Relaxed crystal structures

Cu2Ge3O8 (C2/m), relaxed in r2SCAN+U+rVV10:
{"group": "C2/m", "cell": {"a": 9.723, "b": 5.623, "c": 4.938, "beta": 100.98}, "sites": [["Cu", "4i", 0.2815, 0, 0.9296], ["Ge", "2a", 0, 0, 0], ["Ge", "4h", 0, 0.2613, 0.5], ["O", "4i", 0.0975, 0, 0.3632], ["O", "4i", 0.3944, 0, 0.6074], ["O", "8j", 0.1166, 0.2272, 0.8667]]}

Cu2Ge3O8 (C2/m), relaxed in r2SCAN+U+rVV10:
{"group": "C2/m", "cell": {"a": 12.631, "b": 2.985, "c": 9.155, "beta": 126.76}, "sites": [["Ge", "2a", 0, 0, 0], ["Ge", "4i", 0.5641, 0, 0.3729], ["Cu", "4i", 0.7795, 0, 0.1711], ["O", "4i", 0.159, 0, 0.0412], ["O", "4i", 0.4041, 0, 0.3093], ["O", "4i", 0.5574, 0, 0.1708], ["O", "4i", 0.149, 0, 0.4804]]}

CuGeO3 (P21/m), relaxed in r2SCAN+U+rVV10:
{"group": "P2_1/m", "cell": {"a": 5.438, "b": 2.941, "c": 7.379, "beta": 80.93}, "sites": [["Ge", "2e", 0.2108, 0.25, 0.1972], ["Cu", "2e", 0.6819, 0.75, 0.3363], ["O", "2e", 0.2474, 0.75, 0.0613], ["O", "2e", 0.9142, 0.25, 0.3261], ["O", "2e", 0.4399, 0.25, 0.3402]]}

CuGeO3 (C2/m), relaxed in r2SCAN+U+rVV10:
{"group": "C2/m", "cell": {"a": 14.056, "b": 2.941, "c": 5.564, "beta": 100.07}, "sites": [["Ge", "4i", 0.097, 0, 0.7969], ["Cu", "4i", 0.6609, 0, 0.3232], ["O", "4i", 0.5249, 0, 0.759], ["O", "4i", 0.1612, 0, 0.0939], ["O", "4i", 0.1659, 0, 0.5629]]}

CuGeO3 (P-1), relaxed in r2SCAN+U+rVV10:
{"group": "P-1", "cell": {"a": 5.549, "b": 5.805, "c": 6.954, "alpha": 80.6, "beta": 77.21, "gamma": 89.76}, "sites": [["Ge", "1a", 0, 0, 0], ["Ge", "1c", 0, 0.5, 0], ["Ge", "2i", 0.4426, 0.7078, 0.2025], ["Cu", "2i", 0.1608, 0.1903, 0.3278], ["Cu", "2i", 0.6598, 0.1911, 0.3312], ["O", "2i", 0.2369, 0.7464, 0.0283], ["O", "2i", 0.7464, 0.7467, 0.0307], ["O", "2i", 0.4035, 0.9356, 0.3416], ["O", "2i", 0.4058, 0.4253, 0.3339], ["O", "2i", 0.9278, 0.9805, 0.2684], ["O", "2i", 0.9287, 0.4218, 0.2648]]}

CuGeO3 (P42/nmc), relaxed in r2SCAN+U+rVV10:
{"group": "P4_2/nmc", "origin": 1, "cell": {"a": 5.735, "c": 13.651}, "sites": [["Cu", "8g", 0, 0.253, 0.0914], ["Ge", "4d", 0, 0.5, 0.3488], ["Ge", "4c", 0, 0, 0.3499], ["O", "8g", 0, 0.2348, 0.9139], ["O", "8g", 0, 0.2652, 0.5868], ["O", "8g", 0, 0.2499, 0.2735]]}
